Relaxed structures from a DFT study of AlH2(acac) adsorbed on Rh(111)

They can include metastable forms and reference structures, such as a clean host or a free molecule. Learned potentials proposed many of the starting structures, and made any amorphous part.

A slab (AlC5H9O2Rh64), relaxed in rev-vdW-DF2 with the first 32 atoms held:
81
Lattice="10.7803 0 0 -5.3901 9.336 0 0 0 25" pbc="T T F"
Rh 0 1.556 6
Rh 2.695 1.556 6
Rh 5.39 1.556 6
Rh 8.085 1.556 6
Rh -1.347 3.89 6
Rh 1.347 3.89 6
Rh 4.043 3.89 6
Rh 6.738 3.89 6
Rh -2.695 6.224 6
Rh 0 6.224 6
Rh 2.695 6.224 6
Rh 5.39 6.224 6
Rh -4.043 8.558 6
Rh -1.348 8.558 6
Rh 1.348 8.558 6
Rh 4.043 8.558 6
Rh 1.347 0.778 8.2
Rh 4.043 0.778 8.2
Rh 6.738 0.778 8.2
Rh 9.433 0.778 8.2
Rh 0 3.112 8.2
Rh 2.695 3.112 8.2
Rh 5.39 3.112 8.2
Rh 8.085 3.112 8.2
Rh -1.347 5.446 8.2
Rh 1.347 5.446 8.2
Rh 4.043 5.446 8.2
Rh 6.738 5.446 8.2
Rh -2.695 7.78 8.2
Rh 0 7.78 8.2
Rh 2.695 7.78 8.2
Rh 5.39 7.78 8.2
Rh 2.683 0.003 10.358
Rh 5.387 0.001 10.359
Rh -1.35 2.34 10.36
Rh 4.037 2.344 10.364
Rh 6.729 2.347 10.366
Rh 1.346 2.354 10.371
Rh 0.005 4.669 10.363
Rh 2.684 4.676 10.372
Rh 5.364 4.67 10.407
Rh 8.077 4.672 10.369
Rh -1.341 6.994 10.361
Rh 1.353 6.998 10.372
Rh 4.025 6.981 10.401
Rh 6.731 6.997 10.359
Rh 2.694 9.333 10.359
Rh 5.384 9.332 10.362
Rh 2.685 1.517 12.511
Rh 5.391 1.541 12.52
Rh -0.013 1.562 12.523
Rh 8.082 1.567 12.522
Rh -1.342 3.878 12.527
Rh -2.666 6.244 12.544
Rh -0.039 6.244 12.516
Rh -4.059 8.564 12.528
Rh -1.366 8.566 12.522
Rh 1.326 8.594 12.518
Rh 4.05 8.585 12.526
Rh 4.012 3.841 12.569
Rh 1.365 3.87 12.639
Rh 6.755 3.861 12.581
Rh 5.364 6.238 12.608
Rh 2.647 6.302 12.693
H 6.741 5.581 13.538
O 3.424 3.778 14.649
C 2.071 4.15 14.625
C 1.83 5.611 14.627
Al 4.879 4.914 14.813
H 0.775 5.885 14.787
C 2.756 6.608 15.101
H 1.279 8.207 15.114
H 1.4 2.24 15.379
H 2.981 8.73 15.366
H 0.19 3.549 15.518
O 3.977 6.323 15.498
C 1.26 3.31 15.588
C 2.245 7.94 15.572
H 5.971 4.341 15.808
H 1.603 3.512 16.62
H 2.111 7.886 16.668

A slab (AlC5H9O2Rh64), relaxed in rev-vdW-DF2 with the first 32 atoms held:
81
Lattice="10.7803 0 0 -5.3901 9.336 0 0 0 25" pbc="T T F"
Rh 0 1.556 6
Rh 2.695 1.556 6
Rh 5.39 1.556 6
Rh 8.085 1.556 6
Rh -1.347 3.89 6
Rh 1.347 3.89 6
Rh 4.043 3.89 6
Rh 6.738 3.89 6
Rh -2.695 6.224 6
Rh 0 6.224 6
Rh 2.695 6.224 6
Rh 5.39 6.224 6
Rh -4.043 8.558 6
Rh -1.348 8.558 6
Rh 1.348 8.558 6
Rh 4.043 8.558 6
Rh 1.347 0.778 8.2
Rh 4.043 0.778 8.2
Rh 6.738 0.778 8.2
Rh 9.433 0.778 8.2
Rh 0 3.112 8.2
Rh 2.695 3.112 8.2
Rh 5.39 3.112 8.2
Rh 8.085 3.112 8.2
Rh -1.347 5.446 8.2
Rh 1.347 5.446 8.2
Rh 4.043 5.446 8.2
Rh 6.738 5.446 8.2
Rh -2.695 7.78 8.2
Rh 0 7.78 8.2
Rh 2.695 7.78 8.2
Rh 5.39 7.78 8.2
Rh 4.049 2.353 10.328
Rh 5.372 0.003 10.362
Rh 8.085 0.003 10.36
Rh -1.333 2.329 10.377
Rh 1.345 2.332 10.374
Rh 6.737 2.344 10.353
Rh -2.698 4.676 10.365
Rh 0.005 4.661 10.388
Rh 2.678 4.657 10.39
Rh 5.378 4.676 10.373
Rh -4.05 7.024 10.398
Rh -1.356 6.997 10.365
Rh 1.341 6.998 10.362
Rh 4.036 6.997 10.357
Rh -5.37 9.327 10.392
Rh -2.713 9.326 10.354
Rh 2.76 1.537 12.441
Rh 5.392 1.554 12.515
Rh 8.048 1.57 12.522
Rh -1.393 3.916 12.529
Rh -2.697 6.243 12.532
Rh -0.018 6.245 12.538
Rh 2.664 6.244 12.523
Rh -1.356 8.56 12.533
Rh 1.325 8.566 12.518
Rh 3.998 8.551 12.512
Rh -0.083 1.562 12.551
Rh 4.025 3.878 12.573
Rh 6.745 3.884 12.563
Rh 5.368 6.254 12.554
Rh 1.324 3.933 12.726
Rh -4.068 8.598 12.884
H 5.401 4.686 13.526
H 1.217 4.077 14.389
Al 1.674 2.269 14.452
O 0.262 1.179 14.834
C -4.862 9.158 14.83
H 3.825 8.58 14.877
C -3.501 8.698 15.072
H -3.378 7.637 15.306
H 4.968 7.279 15.35
C 4.777 8.359 15.402
C 2.925 0.203 15.577
O 2.821 1.503 15.643
H 5.046 0.114 15.694
H -1.154 7.878 16.004
C -1.217 8.962 16.158
H 4.634 8.658 16.457
H -1.181 9.19 17.236

A slab (AlC5H9O2Rh64), relaxed in rev-vdW-DF2 with the first 32 atoms held:
81
Lattice="10.7803 0 0 -5.3901 9.336 0 0 0 25" pbc="T T F"
Rh 0 1.556 6
Rh 2.695 1.556 6
Rh 5.39 1.556 6
Rh 8.085 1.556 6
Rh -1.347 3.89 6
Rh 1.347 3.89 6
Rh 4.043 3.89 6
Rh 6.738 3.89 6
Rh -2.695 6.224 6
Rh 0 6.224 6
Rh 2.695 6.224 6
Rh 5.39 6.224 6
Rh -4.043 8.558 6
Rh -1.348 8.558 6
Rh 1.348 8.558 6
Rh 4.043 8.558 6
Rh 1.347 0.778 8.2
Rh 4.043 0.778 8.2
Rh 6.738 0.778 8.2
Rh 9.433 0.778 8.2
Rh 0 3.112 8.2
Rh 2.695 3.112 8.2
Rh 5.39 3.112 8.2
Rh 8.085 3.112 8.2
Rh -1.347 5.446 8.2
Rh 1.347 5.446 8.2
Rh 4.043 5.446 8.2
Rh 6.738 5.446 8.2
Rh -2.695 7.78 8.2
Rh 0 7.78 8.2
Rh 2.695 7.78 8.2
Rh 5.39 7.78 8.2
Rh 4.032 2.327 10.343
Rh 2.689 0.005 10.368
Rh 5.387 0.002 10.369
Rh 8.081 0 10.365
Rh 10.774 0.005 10.371
Rh -1.348 2.34 10.366
Rh 1.345 2.347 10.38
Rh 6.731 2.337 10.364
Rh -2.696 4.67 10.367
Rh 0.005 4.669 10.378
Rh 2.689 4.674 10.381
Rh 5.382 4.675 10.363
Rh -1.348 7.002 10.37
Rh 1.336 7.003 10.357
Rh 4.035 7 10.374
Rh 6.733 7.006 10.362
Rh 5.383 1.562 12.531
Rh 8.08 1.562 12.528
Rh 4.077 3.863 12.525
Rh 6.738 3.89 12.534
Rh -2.72 6.236 12.529
Rh 5.395 6.231 12.548
Rh -4.05 8.55 12.527
Rh -1.357 8.562 12.535
Rh 1.336 8.572 12.532
Rh 4.035 8.571 12.539
Rh -0.032 1.54 12.562
Rh 2.722 1.54 12.565
Rh -1.391 3.892 12.565
Rh 1.363 3.909 12.639
Rh -0.017 6.264 12.564
Rh 2.672 6.281 12.577
H 1.362 2.289 13.535
H -0.025 4.679 13.54
Al 3.613 5.226 14.521
O 4.998 5.787 15.58
H 7.633 5.199 15.696
O 2.919 4.126 15.803
H 2.934 1.462 16.234
C 5.637 4.931 16.322
C 3.713 3.4 16.533
C 7.051 5.286 16.633
C 5.055 3.734 16.768
H 7.113 6.339 16.943
C 3.108 2.151 17.08
H 5.66 3.058 17.369
H 7.495 4.632 17.393
H 2.122 2.372 17.513
H 3.749 1.658 17.819

A slab (AlC5H9O2Rh64), relaxed in rev-vdW-DF2 with the first 32 atoms held:
81
Lattice="10.7803 0 0 -5.3901 9.336 0 0 0 25" pbc="T T F"
Rh 0 1.556 6
Rh 2.695 1.556 6
Rh 5.39 1.556 6
Rh 8.085 1.556 6
Rh -1.347 3.89 6
Rh 1.347 3.89 6
Rh 4.043 3.89 6
Rh 6.738 3.89 6
Rh -2.695 6.224 6
Rh 0 6.224 6
Rh 2.695 6.224 6
Rh 5.39 6.224 6
Rh -4.043 8.558 6
Rh -1.348 8.558 6
Rh 1.348 8.558 6
Rh 4.043 8.558 6
Rh 1.347 0.778 8.2
Rh 4.043 0.778 8.2
Rh 6.738 0.778 8.2
Rh 9.433 0.778 8.2
Rh 0 3.112 8.2
Rh 2.695 3.112 8.2
Rh 5.39 3.112 8.2
Rh 8.085 3.112 8.2
Rh -1.347 5.446 8.2
Rh 1.347 5.446 8.2
Rh 4.043 5.446 8.2
Rh 6.738 5.446 8.2
Rh -2.695 7.78 8.2
Rh 0 7.78 8.2
Rh 2.695 7.78 8.2
Rh 5.39 7.78 8.2
Rh 8.073 -0.001 10.342
Rh 5.367 4.673 10.333
Rh 2.7 0.011 10.359
Rh 5.389 0.023 10.39
Rh 10.769 0.017 10.363
Rh 1.347 2.342 10.371
Rh 4.049 2.345 10.395
Rh 6.726 2.34 10.391
Rh -1.354 2.353 10.38
Rh -0.019 4.654 10.408
Rh 2.695 4.656 10.381
Rh 8.079 4.671 10.379
Rh -4.042 7.004 10.357
Rh -1.343 7.006 10.358
Rh 1.34 6.99 10.358
Rh 4.034 7.006 10.355
Rh 8.129 1.533 12.535
Rh 0.01 1.552 12.538
Rh 2.673 1.553 12.532
Rh 6.692 3.987 12.471
Rh -0.002 6.23 12.532
Rh 2.696 6.223 12.522
Rh -2.686 6.269 12.519
Rh 5.366 6.278 12.502
Rh 1.355 8.498 12.531
Rh -4.044 8.57 12.523
Rh -1.366 8.558 12.524
Rh 4.048 8.561 12.524
Rh 1.364 3.885 12.551
Rh 4.083 3.901 12.708
Rh 5.347 1.533 12.751
Rh -1.341 3.898 12.78
H 6.867 0.685 13.477
Al 7.795 2.979 14.48
H -1.423 4.015 14.457
O 6.344 4.132 14.588
C 5 3.686 14.654
C 4.909 2.213 14.858
H 3.89 1.851 15.042
H 4.274 5.609 15.337
C 5.906 1.457 15.546
H 3.147 4.253 15.626
C 4.205 4.548 15.617
O 7.136 1.869 15.753
H 0.92 8.708 15.751
H -0.82 9.125 15.866
C 5.586 0.115 16.121
H 4.619 4.426 16.636
H 5.699 0.164 17.217

A slab (AlC5H9O2Rh64), relaxed in rev-vdW-DF2 with the first 32 atoms held:
81
Lattice="10.7803 0 0 -5.3901 9.336 0 0 0 25" pbc="T T F"
Rh 0 1.556 6
Rh 2.695 1.556 6
Rh 5.39 1.556 6
Rh 8.085 1.556 6
Rh -1.347 3.89 6
Rh 1.347 3.89 6
Rh 4.043 3.89 6
Rh 6.738 3.89 6
Rh -2.695 6.224 6
Rh 0 6.224 6
Rh 2.695 6.224 6
Rh 5.39 6.224 6
Rh -4.043 8.558 6
Rh -1.348 8.558 6
Rh 1.348 8.558 6
Rh 4.043 8.558 6
Rh 1.347 0.778 8.2
Rh 4.043 0.778 8.2
Rh 6.738 0.778 8.2
Rh 9.433 0.778 8.2
Rh 0 3.112 8.2
Rh 2.695 3.112 8.2
Rh 5.39 3.112 8.2
Rh 8.085 3.112 8.2
Rh -1.347 5.446 8.2
Rh 1.347 5.446 8.2
Rh 4.043 5.446 8.2
Rh 6.738 5.446 8.2
Rh -2.695 7.78 8.2
Rh 0 7.78 8.2
Rh 2.695 7.78 8.2
Rh 5.39 7.78 8.2
Rh 4.04 2.335 10.344
Rh 2.69 4.677 10.35
Rh 0.001 0 10.355
Rh 2.696 0 10.367
Rh 5.385 0.015 10.405
Rh 8.079 0.02 10.379
Rh 1.34 2.339 10.353
Rh 6.743 2.339 10.377
Rh 9.415 2.33 10.376
Rh -0.021 4.679 10.364
Rh 5.403 4.657 10.377
Rh 8.072 4.664 10.375
Rh -4.04 6.998 10.37
Rh -1.355 7.004 10.367
Rh 1.335 7.042 10.4
Rh 4.039 7.005 10.364
Rh 0.019 1.564 12.514
Rh 2.648 1.581 12.518
Rh 5.309 1.619 12.505
Rh -1.342 3.901 12.519
Rh 1.327 3.905 12.519
Rh 3.984 3.924 12.506
Rh -0.003 6.216 12.536
Rh 2.686 6.218 12.525
Rh 5.381 6.206 12.529
Rh 4.078 8.52 12.51
Rh -2.714 6.19 12.557
Rh 1.372 8.544 12.602
Rh -4.062 8.57 12.55
Rh -1.344 8.563 12.63
Rh 8.15 1.533 12.695
Rh 6.703 3.844 12.712
H -2.703 7.79 13.559
O 5.328 2.065 14.593
Al 5.137 0.216 14.717
C 7.956 0.803 14.742
C 7.728 2.227 14.713
C 6.435 2.924 14.658
O 1.554 9.204 14.743
H 4.103 8.633 14.978
H 8.555 2.834 15.098
H 10.041 0.968 15.329
C 9.196 0.271 15.413
H 5.272 4.58 15.41
C 6.203 4.046 15.647
H 7.035 4.763 15.636
H -0.96 9.127 16.073
H 8.973 0.092 16.48
H 6.112 3.62 16.664

A slab (AlC5H9O2Rh64), relaxed in rev-vdW-DF2 with the first 32 atoms held:
81
Lattice="10.7803 0 0 -5.3901 9.336 0 0 0 25" pbc="T T F"
Rh 0 1.556 6
Rh 2.695 1.556 6
Rh 5.39 1.556 6
Rh 8.085 1.556 6
Rh -1.347 3.89 6
Rh 1.347 3.89 6
Rh 4.043 3.89 6
Rh 6.738 3.89 6
Rh -2.695 6.224 6
Rh 0 6.224 6
Rh 2.695 6.224 6
Rh 5.39 6.224 6
Rh -4.043 8.558 6
Rh -1.348 8.558 6
Rh 1.348 8.558 6
Rh 4.043 8.558 6
Rh 1.347 0.778 8.2
Rh 4.043 0.778 8.2
Rh 6.738 0.778 8.2
Rh 9.433 0.778 8.2
Rh 0 3.112 8.2
Rh 2.695 3.112 8.2
Rh 5.39 3.112 8.2
Rh 8.085 3.112 8.2
Rh -1.347 5.446 8.2
Rh 1.347 5.446 8.2
Rh 4.043 5.446 8.2
Rh 6.738 5.446 8.2
Rh -2.695 7.78 8.2
Rh 0 7.78 8.2
Rh 2.695 7.78 8.2
Rh 5.39 7.78 8.2
Rh -0.003 0.016 10.379
Rh 2.683 0.014 10.358
Rh 5.385 0.001 10.358
Rh 8.086 -0.001 10.357
Rh -1.333 2.335 10.374
Rh 1.344 2.348 10.413
Rh 6.732 2.335 10.363
Rh 4.023 2.35 10.391
Rh 0.005 4.66 10.355
Rh 2.686 4.663 10.399
Rh 5.366 4.663 10.373
Rh 8.086 4.665 10.354
Rh -1.345 7.008 10.355
Rh 1.357 6.99 10.381
Rh 4.026 7 10.38
Rh 6.721 7.017 10.353
Rh 5.422 1.548 12.518
Rh 8.063 1.561 12.526
Rh -1.388 3.907 12.512
Rh 6.746 3.896 12.517
Rh -2.719 6.234 12.506
Rh 5.409 6.247 12.505
Rh -0.048 6.264 12.511
Rh -4.045 8.541 12.521
Rh -1.35 8.54 12.52
Rh 1.348 8.571 12.522
Rh 4.02 8.561 12.522
Rh 2.774 1.498 12.613
Rh 4.063 3.892 12.586
Rh -0.068 1.529 12.669
Rh 1.286 4.01 12.658
Rh 2.696 6.23 12.694
H 3.029 1.274 14.226
H -0.252 1.408 14.305
Al 1.437 2.289 14.404
O 4.203 4.182 14.638
H -0.33 6.142 14.722
C 1.265 4.617 14.809
C 2.33 5.673 14.755
C 3.718 5.338 14.946
H -0.895 4.483 15.131
H 2.032 6.626 15.213
C -0.067 5.198 15.253
H 5.638 6.256 15.302
O 1.557 3.497 15.64
C 4.618 6.264 15.719
H 4.232 7.291 15.743
H 0.013 5.452 16.328
H 4.678 5.88 16.753
